Relaxed point defects in SnBe2O4 (R-3)

Each is one defect in a periodic cell, named by the atoms that it adds and removes. Nearby atoms may have rearranged, and its site needn't be the most stable one. Unless it was free, the lattice is the bulk crystal's, which may come from another functional.

One O vacancy (Be24O47Sn12, charge +2), loosely relaxed in r2SCAN:
83
Lattice="6.5686 -3.7924 5.8613 -6.5686 -3.7924 5.8613 0 -7.5848 -5.8613" pbc="T T T"
O -0.322 -5.506 -3.708
Be -1.186 -5.262 -2.263
Be -1.416 -9.789 -2.209
Be 2.662 -7.709 -2.115
O 0.176 -9.996 -1.998
O -2.192 -6.49 -2.003
O 1.995 -6.265 -1.916
O -1.934 -8.866 -0.989
O -0.192 -5.148 -1.008
O 2.181 -8.694 -0.925
Be 1.233 -10.02 -0.843
Be -2.589 -7.417 -0.752
Be 1.389 -5.329 -0.779
O 4.423 -10.243 0.506
O -4.221 -10.055 0.511
O 0.029 -2.518 0.473
Sn -1.697 -9.702 0.739
Be 5.737 -9.453 0.711
O -2.065 -6.857 0.736
O 1.559 -6.06 0.739
Sn -1.056 -5.141 0.744
O -2.331 -3.675 0.721
Be -1.62 -2.224 0.736
Be -3.763 -11.698 0.779
O -2.15 -11.583 0.82
O 0.382 -9.627 0.779
Sn 1.711 -7.979 0.804
O -4.356 -7.38 2.148
Sn 1.079 -2.365 2.137
O -4.399 -12.089 2.22
O 1.971 -11.473 2.186
Sn 3.889 -11.162 2.195
Sn -4.891 -9.25 2.212
Be -2.736 -7.251 2.165
Be 1.585 -5.296 2.207
O 2.321 -3.876 2.165
O -1.688 -1.484 2.179
Be 1.064 -10.187 2.265
O -0.046 -5 2.444
O -2.238 -8.89 2.465
O 2.167 -8.867 2.472
O -2.264 -6.268 3.405
O 2.184 -6.277 3.396
O 0.013 -10.181 3.497
O 4.373 -7.78 3.466
Be 2.764 -7.855 3.636
O -6.132 -5.965 3.647
O 1.774 -13.726 3.669
Sn -1.098 -12.745 3.688
Sn 5.031 -5.956 3.659
Be -1.104 -5.035 3.701
Sn -3.902 -4.11 3.651
O -2.002 -3.698 3.728
O 4.407 -3.033 3.676
Be -1.613 -9.773 3.758
O -2.32 -11.234 3.862
Be 1.686 -12.974 5.083
O 2.368 -11.504 5.118
Sn 1.155 -9.99 5.116
O -1.671 -8.896 5.135
O 2.162 -8.297 5.098
O -4.59 -7.647 5.089
Sn -2.704 -7.175 5.102
Be -5.469 -6.291 5.086
Sn 1.559 -5.501 5.106
O -0.415 -5.389 5.133
Be 3.832 -3.549 5.09
O 2.208 -3.649 5.156
O 4.349 -5.138 5.317
O 0.005 -12.765 5.357
O -4.269 -5.078 5.362
Be -1.222 -9.253 6.582
Be 2.646 -7.719 6.588
Be -1.144 -5.262 6.62
O 0.11 -9.988 6.785
O -2.14 -6.513 6.839
O 2.016 -6.263 6.828
O -2.002 -8.882 7.833
O 2.145 -8.66 7.793
O -0.137 -5.22 7.868
Be 1.188 -9.929 8.045
Be -2.657 -7.406 8.073
Be 1.439 -5.434 8.074

One O vacancy (Be24O47Sn12, charge +1, atomic moments summing to 0.7 μB), loosely relaxed in r2SCAN:
83
Lattice="6.5686 -3.7924 5.8613 -6.5686 -3.7924 5.8613 0 -7.5848 -5.8613" pbc="T T T"
O -0.297 -5.511 -3.701
Be -1.167 -5.28 -2.251
Be -1.406 -9.788 -2.191
O 0.177 -10.022 -1.971
Be 2.609 -7.708 -1.973
O -2.16 -6.52 -2.006
O 2.023 -6.225 -1.891
O -1.935 -8.88 -0.962
O -0.167 -5.157 -0.989
Be 1.235 -9.997 -0.766
O 2.047 -8.612 -0.781
Be -2.594 -7.426 -0.748
Be 1.449 -5.29 -0.736
O 4.486 -10.275 0.498
O -4.216 -10.057 0.507
O 0.036 -2.525 0.488
Sn -1.691 -9.768 0.741
Be 5.766 -9.447 0.715
O -2.139 -6.809 0.724
O 1.802 -5.913 0.724
O -2.327 -3.682 0.721
Be -1.609 -2.231 0.739
Be -3.801 -11.704 0.797
O -2.193 -11.639 0.838
O 0.322 -9.924 0.761
Sn -1.046 -5.151 0.751
Sn 1.208 -7.837 0.852
O -4.368 -7.382 2.146
Be -2.754 -7.245 2.146
O 2 -11.495 2.204
Sn 3.904 -11.149 2.178
Be 1.072 -10.212 2.22
Sn -4.868 -9.264 2.222
Be 1.687 -5.251 2.166
O 2.362 -3.807 2.193
Sn 1.066 -2.345 2.17
O -1.682 -1.487 2.187
O -4.442 -12.053 2.254
O -2.25 -8.908 2.449
O 2.05 -8.844 2.418
O -0.009 -5.006 2.432
O -2.25 -6.27 3.392
O 2.252 -6.242 3.392
O -0.015 -10.27 3.49
O 4.364 -7.822 3.451
Be 2.727 -7.885 3.553
Sn 4.989 -5.99 3.642
Sn -3.898 -4.116 3.647
O 1.787 -13.731 3.664
Sn -1.074 -12.703 3.689
Be -1.073 -5.032 3.692
O -1.994 -3.705 3.728
O 4.452 -3.009 3.672
Be -1.639 -9.801 3.753
O -2.355 -11.251 3.894
O -4.577 -7.591 5.043
Be 1.696 -12.974 5.079
O 2.367 -11.503 5.102
Sn 1.15 -9.988 5.079
O -1.653 -8.904 5.116
O 2.153 -8.297 5.072
Sn -2.685 -7.194 5.082
Be -5.482 -6.264 5.08
Sn 1.591 -5.462 5.089
O -0.388 -5.382 5.122
O 2.255 -3.62 5.138
Be 3.872 -3.536 5.077
O 4.364 -5.145 5.312
O 0.025 -12.761 5.355
O -4.311 -5.047 5.362
Be -1.224 -9.268 6.571
Be 2.644 -7.725 6.568
Be -1.13 -5.275 6.611
O 0.115 -9.996 6.76
O -2.104 -6.536 6.809
O 2.023 -6.262 6.806
O -1.977 -8.867 7.829
O 2.133 -8.658 7.79
O -0.128 -5.244 7.862
Be 1.171 -9.934 8.038
Be -2.617 -7.381 8.076
Be 1.451 -5.444 8.066
O 0.4 -9.767 9.498

One Be vacancy (Be23O48Sn12, charge -2), loosely relaxed in r2SCAN:
83
Lattice="6.5686 -3.7924 5.8613 -6.5686 -3.7924 5.8613 0 -7.5848 -5.8613" pbc="T T T"
O -0.336 -5.392 -3.69
O 1.832 -7.978 -3.492
Be -1.383 -9.787 -2.224
Be -1.144 -5.273 -2.228
O 0.195 -9.985 -2.065
Be 2.546 -7.658 -2.084
O -2.112 -6.534 -2.032
O 2.063 -6.164 -1.865
O -1.949 -8.892 -1.013
O 2.091 -8.621 -0.886
O -0.19 -5.246 -0.924
Be -2.602 -7.438 -0.786
Be 1.103 -9.898 -0.726
Be 1.401 -5.402 -0.685
O -4.131 -9.83 0.392
O 4.355 -10.11 0.507
O 0.025 -2.467 0.484
Sn -1.797 -9.869 0.685
O 0.279 -9.79 0.707
O -2.19 -6.858 0.714
O -2.313 -3.696 0.733
Be -1.606 -2.222 0.747
Be 5.519 -8.855 0.752
Sn 2.671 -7.845 0.788
O 4.593 -7.495 0.777
O 1.712 -6.12 0.794
Sn -1.099 -5.222 0.789
O -2.014 -11.723 1.005
O 1.957 -11.446 2.124
Be 1 -10.099 2.098
Sn -4.914 -9.448 2.15
Sn 1.17 -2.191 2.092
Sn 3.88 -11.115 2.157
O -4.398 -7.478 2.209
Be -2.784 -7.354 2.161
Be 1.621 -5.292 2.177
O 2.321 -3.8 2.177
O -1.744 -1.473 2.165
O -2.249 -8.924 2.406
O 2.164 -8.828 2.439
O -0.019 -5.083 2.436
O -0.039 -10.17 3.421
O -2.173 -6.382 3.391
O 2.267 -6.23 3.445
Sn -1.1 -12.658 3.608
O -6.217 -6.058 3.641
O 1.848 -13.682 3.672
Be -1.708 -9.764 3.701
Be 2.725 -7.883 3.696
O 4.344 -7.824 3.65
Sn 4.957 -5.972 3.667
Be -1.071 -5.121 3.703
O -1.955 -3.742 3.73
O 4.429 -2.989 3.664
O -2.404 -11.239 3.807
Sn -3.88 -4.082 3.787
O 2.354 -11.386 4.96
Be 1.699 -12.859 5.063
Sn 1.04 -9.965 5.072
O -1.763 -8.971 5.115
O 2.109 -8.297 5.129
Sn -2.783 -7.199 5.102
Be -5.487 -6.368 5.051
O -0.351 -5.432 5.122
Sn 1.616 -5.41 5.135
O 2.21 -3.556 5.141
Be 3.827 -3.447 5.082
O -4.657 -7.725 5.204
O -4.211 -5.369 5.196
O -0.008 -12.603 5.303
O 4.345 -5.088 5.334
Be -1.453 -9.719 6.57
Be 2.64 -7.742 6.641
Be -1.095 -5.34 6.627
O 0.15 -9.917 6.796
O -2.072 -6.61 6.804
O 2.095 -6.247 6.822
O -2.055 -8.922 7.843
O 2.181 -8.654 7.893
O -0.056 -5.432 7.881
Be -2.619 -7.42 8.049
Be 1.202 -9.976 8.061
Be 1.5 -5.437 8.077

One Be vacancy (Be23O48Sn12, charge -1, atomic moments summing to 0.8 μB), loosely relaxed in r2SCAN:
83
Lattice="6.5686 -3.7924 5.8613 -6.5686 -3.7924 5.8613 0 -7.5848 -5.8613" pbc="T T T"
O -0.326 -5.412 -3.679
O 1.911 -7.997 -3.523
Be -1.388 -9.787 -2.243
Be -1.152 -5.265 -2.227
O 0.188 -9.974 -2.073
Be 2.553 -7.679 -2.078
O -2.149 -6.502 -2.044
O 2.062 -6.185 -1.86
O -1.955 -8.856 -1.066
O 2.069 -8.624 -0.869
O -0.201 -5.251 -0.927
Be -2.613 -7.406 -0.809
Be 1.091 -9.909 -0.736
Be 1.391 -5.401 -0.692
O -4.046 -9.843 0.404
O 4.358 -10.116 0.503
O 0.025 -2.438 0.473
O 0.219 -9.838 0.711
Sn -1.833 -9.723 0.677
O -2.174 -6.89 0.717
O -2.311 -3.704 0.747
Be -1.611 -2.227 0.743
Be 5.524 -8.866 0.781
Sn 2.676 -7.822 0.792
O 4.601 -7.499 0.77
O 1.698 -6.107 0.79
Sn -1.097 -5.236 0.798
O -1.884 -11.674 1.047
O 1.947 -11.446 2.125
Sn 3.874 -11.114 2.148
Be 0.988 -10.104 2.108
Sn 1.161 -2.187 2.086
Sn -4.902 -9.448 2.155
O -4.402 -7.485 2.203
Be -2.793 -7.34 2.173
Be 1.613 -5.284 2.175
O 2.316 -3.792 2.17
O -1.76 -1.48 2.158
O -2.26 -8.933 2.437
O 2.143 -8.827 2.423
O -0.028 -5.067 2.445
O -0.034 -10.187 3.438
O -2.18 -6.375 3.391
O 2.262 -6.23 3.423
O 4.348 -7.807 3.625
O 1.814 -13.696 3.671
Sn -1.082 -12.699 3.708
Be -1.695 -9.785 3.718
Be 2.728 -7.877 3.677
Sn 4.964 -5.959 3.655
Be -1.071 -5.12 3.713
Sn -3.896 -4.099 3.741
O 4.43 -3.009 3.67
O -2.386 -11.27 3.801
O -1.965 -3.739 3.804
O 2.353 -11.393 4.973
Be -5.487 -6.35 5.049
Be 1.728 -12.869 5.064
Sn 1.058 -9.954 5.076
O -1.767 -8.975 5.119
O 2.124 -8.287 5.117
Sn -2.798 -7.222 5.083
O -0.335 -5.459 5.13
Sn 1.648 -5.425 5.122
O 2.196 -3.555 5.143
Be 3.813 -3.454 5.088
O -4.67 -7.718 5.182
O -4.19 -5.348 5.203
O 4.304 -5.11 5.33
O 0.027 -12.648 5.358
Be -1.446 -9.72 6.569
Be 2.645 -7.742 6.629
Be -1.041 -5.439 6.597
O 0.153 -9.92 6.79
O -2.113 -6.567 6.796
O 2.05 -6.262 6.834
O -2.041 -8.901 7.828
O 2.192 -8.675 7.863
O -0.1 -5.362 7.895
Be -2.634 -7.418 8.05
Be 1.195 -9.981 8.052
Be 1.49 -5.42 8.078
O 0.362 -9.818 9.497

One Sn vacancy (Be24O48Sn11, charge -4), loosely relaxed in r2SCAN:
83
Lattice="6.5686 -3.7924 5.8613 -6.5686 -3.7924 5.8613 0 -7.5848 -5.8613" pbc="T T T"
Be -1.223 -5.177 -2.274
Be -1.477 -9.797 -2.178
Be 2.555 -7.625 -2.144
O -2.052 -6.52 -1.979
O 0.044 -10.144 -1.904
O 1.904 -6.175 -1.9
O 2.14 -8.97 -1.557
O -0.26 -4.844 -1.095
O -1.926 -8.842 -0.938
Be 1.226 -9.97 -0.726
Be -2.557 -7.386 -0.714
Be 1.306 -5.242 -0.742
O -4.082 -9.918 0.449
O 4.406 -10.303 0.551
Be -3.819 -11.557 0.697
Sn -1.562 -9.749 0.735
Be 5.498 -8.99 0.704
O -2.107 -6.737 0.74
O 1.148 -5.833 0.721
O 0.157 -2.459 0.71
O -2.192 -11.604 0.769
O 0.423 -9.804 0.751
Sn -0.827 -5.177 0.792
O -2.202 -3.71 0.822
Be -1.508 -2.239 0.84
O -4.698 -11.73 2.017
O 1.895 -11.531 2.143
Sn -5.008 -9.35 2.13
O -4.357 -7.471 2.144
Be -2.733 -7.263 2.149
Sn 3.787 -11.093 2.243
Be 1.051 -10.16 2.186
O 6.171 -9.133 2.154
Be 1.49 -5.302 2.179
O -1.792 -1.458 2.246
O 2.343 -3.861 2.251
O -2.085 -8.792 2.396
Sn 1.264 -2.221 2.471
O -0.102 -5.008 2.661
O 2.06 -9.166 2.935
O -2.488 -11.155 3.433
O 4.283 -7.768 3.404
O 2.121 -6.283 3.363
O -0.118 -10.358 3.482
O -2.311 -6.297 3.487
O 1.884 -13.7 3.643
Be -1.67 -9.791 3.632
Be 2.691 -7.844 3.556
Sn 5.052 -5.986 3.62
O -6.101 -5.943 3.646
Sn -3.966 -4.146 3.648
O 4.478 -3.054 3.732
Be -1.148 -5.027 3.815
O -2.082 -3.716 3.824
Sn -1.22 -12.562 3.972
Sn 1.251 -9.825 4.86
Be 1.717 -12.931 5.05
O 2.39 -11.421 5.025
O -1.718 -9.028 5.05
O -4.552 -7.569 5.123
Sn 1.541 -5.575 5.125
Be 3.856 -3.584 5.131
O 2.199 -8.096 5.174
Sn -2.632 -7.298 5.165
Be -5.448 -6.238 5.225
O 2.215 -3.733 5.188
O -0.444 -5.476 5.258
O 4.431 -5.208 5.333
O 0.136 -13.015 5.381
O -4.368 -4.969 5.386
O -1.739 -11.494 6.013
Be -1.363 -9.998 6.373
O 0.276 -9.922 6.617
Be 2.757 -7.69 6.629
Be -1.196 -5.289 6.776
O -2.21 -6.53 6.893
O 1.994 -6.277 6.891
O -1.975 -9.002 7.752
O 2.232 -8.71 7.775
Be 1.238 -9.97 7.913
Be -2.609 -7.483 8.122
Be 1.349 -5.442 8.119
O -0.256 -5.285 8.063

One Sn vacancy (Be24O48Sn11, charge -3, atomic moments summing to 0.8 μB), loosely relaxed in r2SCAN:
83
Lattice="6.5686 -3.7924 5.8613 -6.5686 -3.7924 5.8613 0 -7.5848 -5.8613" pbc="T T T"
O -0.379 -5.507 -3.706
Be -1.222 -5.221 -2.276
Be -1.494 -9.848 -2.181
Be 2.565 -7.68 -2.082
O -2.115 -6.528 -1.99
O 1.966 -6.202 -1.861
O 2.078 -9 -1.532
O -0.248 -4.91 -1.109
O -1.988 -8.881 -0.966
Be 1.205 -10.018 -0.724
Be -2.605 -7.412 -0.731
Be 1.324 -5.267 -0.734
O -4.198 -9.938 0.415
O 4.361 -10.212 0.513
Be -3.822 -11.556 0.69
O 0.436 -9.818 0.748
Sn -1.535 -9.717 0.725
Be 5.497 -9.024 0.74
O -2.088 -6.824 0.737
O 1.179 -5.85 0.726
O 0.172 -2.45 0.701
O -2.188 -11.563 0.803
Sn -0.82 -5.245 0.774
O -2.167 -3.747 0.775
Be -1.474 -2.272 0.813
O -4.622 -11.747 2.053
O -4.379 -7.488 2.142
O 1.964 -11.485 2.171
Sn 3.875 -11.137 2.194
Be 1.074 -10.139 2.177
Sn -4.968 -9.393 2.174
Be -2.753 -7.3 2.152
Be 1.502 -5.282 2.172
O 2.337 -3.835 2.233
O -1.751 -1.494 2.227
O -2.176 -8.896 2.422
Sn 1.234 -2.214 2.484
O -0.101 -5.016 2.634
O 1.949 -9.07 2.952
O 4.287 -7.79 3.408
O -2.288 -6.34 3.438
O 2.184 -6.24 3.355
O -0.137 -10.422 3.465
Be 2.678 -7.811 3.551
Sn 5.039 -5.999 3.63
O -6.106 -5.941 3.638
Sn -4.041 -4.106 3.646
O 1.746 -13.678 3.658
Sn -1.1 -12.67 3.723
O -2.445 -11.256 3.707
Be -1.675 -9.847 3.696
O 4.484 -3.05 3.688
Be -1.169 -5.044 3.76
O -2.138 -3.742 3.785
O 0.014 -2.622 3.967
Sn 1.231 -9.788 4.821
Be 1.661 -12.874 5.074
O 2.345 -11.397 5.056
O -1.694 -8.996 5.085
O -4.566 -7.58 5.106
Sn -2.656 -7.276 5.128
Sn 1.541 -5.606 5.119
Be 3.837 -3.559 5.098
O 2.162 -8.041 5.185
Be -5.445 -6.244 5.226
O -0.452 -5.482 5.199
O 2.218 -3.759 5.186
O 4.474 -5.173 5.338
O 0.009 -12.814 5.363
O -4.353 -4.979 5.375
O -1.644 -11.299 6.505
Be -1.337 -9.716 6.522
O 0.274 -9.892 6.606
Be 2.793 -7.686 6.627
Be -1.198 -5.27 6.651
O -2.222 -6.495 6.852
O 2.109 -6.232 6.893
O -1.937 -8.9 7.792
O 2.222 -8.701 7.771
Be 1.245 -9.979 7.928
O -0.169 -5.289 7.87
Be -2.632 -7.444 8.094
Be 1.433 -5.403 8.065

One interstitial O atom (Be24O49Sn12, charge -2), loosely relaxed in r2SCAN:
85
Lattice="6.5686 -3.7924 5.8613 -6.5686 -3.7924 5.8613 0 -7.5848 -5.8613" pbc="T T T"
O 0.009 -7.592 -3.858
Be -1.468 -9.936 -2.196
Be 2.776 -7.699 -2.195
Be -1.283 -5.143 -2.197
O 0.14 -10.027 -1.993
O -2.167 -6.488 -1.994
O 2.052 -6.26 -1.994
O -1.979 -8.948 -1.002
O 2.176 -8.635 -1.002
O -0.172 -5.192 -1.002
Be 1.223 -9.936 -0.806
Be -2.628 -7.473 -0.806
Be 1.43 -5.369 -0.806
O -4.299 -10.118 0.464
O 4.35 -10.061 0.463
O -0.025 -2.599 0.463
Be -3.668 -11.659 0.734
O -2.068 -11.531 0.685
O 0.522 -9.794 0.714
Sn -1.459 -9.678 0.73
Be 5.369 -8.743 0.732
Sn 2.547 -7.819 0.73
O 4.457 -7.423 0.684
O -2.153 -6.938 0.715
O 1.656 -6.047 0.715
Sn -1.064 -5.28 0.73
O -2.364 -3.826 0.684
Be -1.676 -2.375 0.733
O 2.308 -11.432 2.137
Sn 4.417 -11.198 2.115
Sn -5.318 -9.607 2.115
O -4.466 -7.665 2.138
O 2.184 -3.681 2.138
Sn 0.927 -1.973 2.115
O -4.067 -12.155 2.203
Be 1.313 -10.146 2.153
O 5.997 -8.843 2.201
Be -2.853 -7.448 2.153
Be 1.566 -5.186 2.154
O -1.905 -1.782 2.202
O -2.059 -8.9 2.43
O 2.176 -8.73 2.429
O -0.09 -5.149 2.431
O 0.135 -10.199 3.406
O -2.311 -6.399 3.408
O 2.203 -6.18 3.407
O 1.719 -13.734 3.659
Sn -0.984 -12.765 3.651
O -2.211 -11.247 3.737
Be -1.513 -9.797 3.67
Be 2.677 -7.808 3.671
O 4.282 -7.687 3.736
O -6.166 -6.004 3.658
Sn 4.985 -5.867 3.652
Be -1.139 -5.173 3.671
Sn -3.975 -4.144 3.654
O -2.047 -3.844 3.738
O 4.473 -3.041 3.658
Be 1.683 -12.977 5.117
O 2.359 -11.52 5.084
Sn 1.089 -10.048 5.122
O -1.639 -9.003 5.098
O 2.053 -8.315 5.098
O -4.569 -7.664 5.084
Sn -2.659 -7.303 5.124
Be -5.492 -6.349 5.116
O -0.388 -5.464 5.098
Sn 1.594 -5.427 5.123
O 2.236 -3.593 5.083
Be 3.837 -3.452 5.115
O -0.004 -12.598 5.371
O -4.321 -5.078 5.373
O 4.35 -5.102 5.372
Be -1.468 -9.739 6.573
Be 2.604 -7.798 6.573
Be -1.112 -5.243 6.572
O 0.118 -9.99 6.814
O -2.121 -6.491 6.814
O 2.03 -6.299 6.813
O -2.09 -8.859 7.805
O 2.154 -8.777 7.805
O -0.037 -5.146 7.802
Be 1.181 -10.121 8.046
Be -2.767 -7.344 8.046
Be 1.613 -5.314 8.046

One interstitial Be atom (Be25O48Sn12, charge +2), loosely relaxed in r2SCAN:
85
Lattice="6.5686 -3.7924 5.8613 -6.5686 -3.7924 5.8613 0 -7.5848 -5.8613" pbc="T T T"
Be -1.409 -9.77 -2.229
Be 2.667 -7.677 -2.195
Be -1.114 -5.207 -2.186
O 0.175 -9.916 -2.033
O 2.013 -6.218 -1.953
O -2.025 -6.514 -1.947
O -1.988 -8.918 -1.015
O 2.205 -8.659 -0.985
O -0.121 -5.045 -0.931
Be -2.582 -7.442 -0.758
Be 1.182 -9.875 -0.748
Be 1.462 -5.32 -0.733
O 4.453 -10.164 0.481
O -4.33 -10.042 0.477
O 0.237 -2.232 0.558
Be -3.764 -11.621 0.735
O -2.154 -11.527 0.746
Sn -1.56 -9.672 0.731
O 0.425 -9.721 0.708
Be 5.513 -8.815 0.745
Sn 2.642 -7.817 0.71
O 4.56 -7.508 0.745
O -2.083 -6.878 0.727
O 1.676 -6.111 0.735
O -2.437 -3.796 0.738
Be -0.969 -1.347 0.681
Sn -1.065 -5.197 0.758
O -1.861 -1.367 2.003
O 1.958 -11.442 2.142
Be 1.066 -10.094 2.131
O -4.371 -12.048 2.186
Sn 3.79 -10.834 2.227
Sn -4.957 -9.218 2.174
O 6.196 -9.111 2.187
O -4.339 -7.367 2.169
Be -2.732 -7.285 2.164
Be 1.628 -5.38 2.162
O 2.414 -3.97 2.228
Sn 1.295 -2.407 2.244
O -2.222 -8.876 2.423
O 2.36 -8.925 2.375
O -0.005 -4.993 2.417
O 0.02 -10.116 3.379
O -2.23 -6.292 3.4
O 2.188 -6.322 3.43
O 1.76 -13.686 3.628
Sn -1.054 -12.728 3.643
Be -1.128 -5.042 3.644
Sn -3.9 -4.062 3.638
O -1.985 -3.675 3.564
O -2.31 -11.244 3.688
Be -1.615 -9.788 3.672
Be 2.731 -7.906 3.698
O 4.347 -7.794 3.709
O -6.111 -5.99 3.703
Sn 5.065 -5.998 3.656
O 4.485 -3.05 3.676
O 2.394 -11.469 5.035
Sn 1.476 -5.403 5.028
Be 1.689 -12.928 5.063
Sn 1.015 -10.094 5.094
O -1.669 -9.037 5.116
O 2.041 -8.382 5.083
Sn -2.578 -7.28 5.095
Be -5.331 -6.234 5.103
O -0.462 -5.383 5.103
O 2.223 -3.597 5.108
Be 3.831 -3.425 5.079
O -4.505 -7.612 5.171
O 0.022 -12.535 5.312
O -4.22 -5.009 5.323
O 4.48 -5.119 5.41
Be 2.539 -7.911 6.521
Be -1.422 -9.783 6.589
Be -1.197 -5.23 6.604
O 2.211 -6.163 6.739
O 0.147 -10.023 6.828
O -2.16 -6.503 6.833
Be 3.818 -6.092 6.766
O -1.954 -8.928 7.847
O 2.045 -8.612 7.82
O -0.113 -5.261 7.795
Be 1.18 -9.938 8.056
Be -2.55 -7.465 8.059
Be 1.45 -5.367 8.059

One interstitial Sn atom (Be24O48Sn13, charge +4), loosely relaxed in r2SCAN:
85
Lattice="6.5686 -3.7924 5.8613 -6.5686 -3.7924 5.8613 0 -7.5848 -5.8613" pbc="T T T"
Sn 0.011 -7.594 -4.598
O -1.596 -8.765 -3.72
O 1.828 -8.396 -3.719
O -0.206 -5.617 -3.719
Be -1.404 -9.738 -2.138
Be 2.573 -7.743 -2.138
Be -1.143 -5.298 -2.139
O 0.166 -9.92 -1.925
O -2.084 -6.567 -1.927
O 1.944 -6.294 -1.926
O -2.077 -8.97 -0.932
O 2.244 -8.711 -0.933
O -0.141 -5.098 -0.933
Be 1.231 -9.931 -0.707
Be -2.628 -7.483 -0.708
Be 1.422 -5.365 -0.706
O 4.727 -10.406 0.539
O -4.785 -10.272 0.54
O 0.085 -2.105 0.54
Be -3.802 -11.791 0.713
Be 5.549 -8.792 0.715
Be -1.721 -2.194 0.713
O -2.26 -11.538 0.756
Sn -1.505 -9.74 0.755
O 0.442 -9.722 0.755
Sn 2.623 -7.831 0.756
O 4.558 -7.584 0.758
O -2.054 -6.901 0.753
O 1.636 -6.152 0.756
Sn -1.094 -5.207 0.755
O -2.275 -3.655 0.758
O 1.864 -11.501 2.204
Be 1.019 -10.135 2.178
O -4.303 -7.244 2.204
Be -2.698 -7.197 2.176
Be 1.704 -5.447 2.178
O 2.466 -4.034 2.205
Sn 3.668 -10.903 2.26
Sn -4.692 -9.108 2.262
Sn 1.047 -2.766 2.262
O -2.424 -8.954 2.373
O 2.403 -9.017 2.373
O 0.046 -4.804 2.374
O -0.03 -10.066 3.414
O 2.169 -6.391 3.414
O -2.114 -6.324 3.413
Sn -1.141 -12.761 3.616
O -2.416 -11.29 3.59
O 4.423 -7.845 3.588
Sn 5.061 -6.006 3.613
Sn -3.895 -4.009 3.615
O -1.981 -3.644 3.589
O 1.648 -13.717 3.652
Be -1.69 -9.851 3.699
Be 2.815 -7.937 3.701
O -6.118 -5.957 3.65
Be -1.099 -4.992 3.7
O 4.491 -3.107 3.651
Be 1.519 -12.924 5.026
Be -5.364 -6.237 5.025
Be 3.87 -3.62 5.024
Sn 1.069 -10.011 5.092
O -1.785 -9.096 5.102
O 2.211 -8.397 5.105
Sn -2.613 -7.302 5.091
Sn 1.572 -5.468 5.091
O -0.397 -5.293 5.102
O 2.328 -11.532 5.153
O -4.56 -7.632 5.153
O 2.259 -3.616 5.153
O -0.068 -12.568 5.279
O 4.359 -5.171 5.276
O -4.267 -5.035 5.276
Be -1.432 -9.812 6.559
Be 2.651 -7.731 6.561
Be -1.193 -5.235 6.559
O 0.149 -10.025 6.8
O -2.169 -6.497 6.799
O 2.045 -6.254 6.8
O -1.962 -8.959 7.789
O 2.178 -8.617 7.791
O -0.19 -5.196 7.79
Be 1.18 -9.841 8.025
Be -2.524 -7.483 8.023
Be 1.369 -5.452 8.024

One interstitial Sn atom (Be24O48Sn13, charge +2), loosely relaxed in r2SCAN:
85
Lattice="6.5686 -3.7924 5.8613 -6.5686 -3.7924 5.8613 0 -7.5848 -5.8613" pbc="T T T"
Sn -0.012 -7.581 -5.81
Be -1.425 -9.747 -2.201
Be 2.584 -7.736 -2.2
Be -1.161 -5.268 -2.2
O 0.151 -9.939 -1.959
O -2.112 -6.538 -1.958
O 1.961 -6.277 -1.957
O -2.055 -8.929 -0.964
O 2.193 -8.692 -0.962
O -0.139 -5.132 -0.963
Be 1.183 -9.929 -0.73
Be -2.622 -7.437 -0.729
Be 1.436 -5.386 -0.728
O 4.381 -10.188 0.521
O -4.441 -10.074 0.522
O 0.063 -2.492 0.522
O -2.188 -11.536 0.742
O 0.426 -9.758 0.74
O 4.515 -7.499 0.741
O -2.094 -6.868 0.742
O 1.665 -6.127 0.743
Sn -1.053 -5.199 0.748
O -2.332 -3.714 0.741
Be -3.761 -11.689 0.783
Sn -1.539 -9.688 0.751
Be 5.439 -8.78 0.785
Sn 2.59 -7.864 0.753
Be -1.68 -2.276 0.783
O -4.477 -12.147 2.164
O 1.944 -11.474 2.195
Sn 3.834 -11.084 2.234
Be 1.082 -10.114 2.17
Sn -4.952 -9.152 2.234
O 6.192 -9.175 2.164
O -4.342 -7.324 2.194
Be -2.733 -7.258 2.17
Be 1.648 -5.379 2.172
O 2.395 -3.953 2.196
Sn 1.117 -2.509 2.232
O -1.716 -1.424 2.162
O -2.257 -8.88 2.424
O 2.249 -8.889 2.424
O 0.005 -4.982 2.424
O -0.007 -10.174 3.424
O -2.238 -6.284 3.422
O 2.243 -6.294 3.425
Sn -1.119 -12.673 3.622
O 4.349 -7.834 3.65
Sn 4.966 -6.008 3.619
Sn -3.853 -4.072 3.621
O -1.961 -3.691 3.648
O 1.715 -13.728 3.682
O -2.394 -11.225 3.651
Be -1.651 -9.795 3.679
Be 2.74 -7.906 3.679
O -6.178 -5.999 3.681
Be -1.092 -5.048 3.679
O 4.464 -3.025 3.682
Be 1.673 -12.893 5.066
O 2.33 -11.451 5.106
Sn 1.051 -9.962 5.097
O -1.67 -9.044 5.107
O 2.099 -8.299 5.108
O -4.515 -7.668 5.107
Sn -2.587 -7.305 5.098
Be -5.433 -6.377 5.066
Sn 1.531 -5.483 5.094
O -0.433 -5.403 5.109
O 2.184 -3.634 5.106
Be 3.76 -3.483 5.064
O -0.066 -12.685 5.332
O 4.451 -5.089 5.33
O -4.383 -4.981 5.331
Be -1.437 -9.781 6.578
Be 2.621 -7.727 6.579
Be -1.189 -5.239 6.58
O 0.139 -10.036 6.81
O -2.196 -6.478 6.811
O 2.053 -6.235 6.81
O -1.957 -8.892 7.808
O 2.11 -8.623 7.808
O -0.157 -5.232 7.809
Be 1.164 -9.896 8.047
Be -2.585 -7.436 8.048
Be 1.419 -5.419 8.048
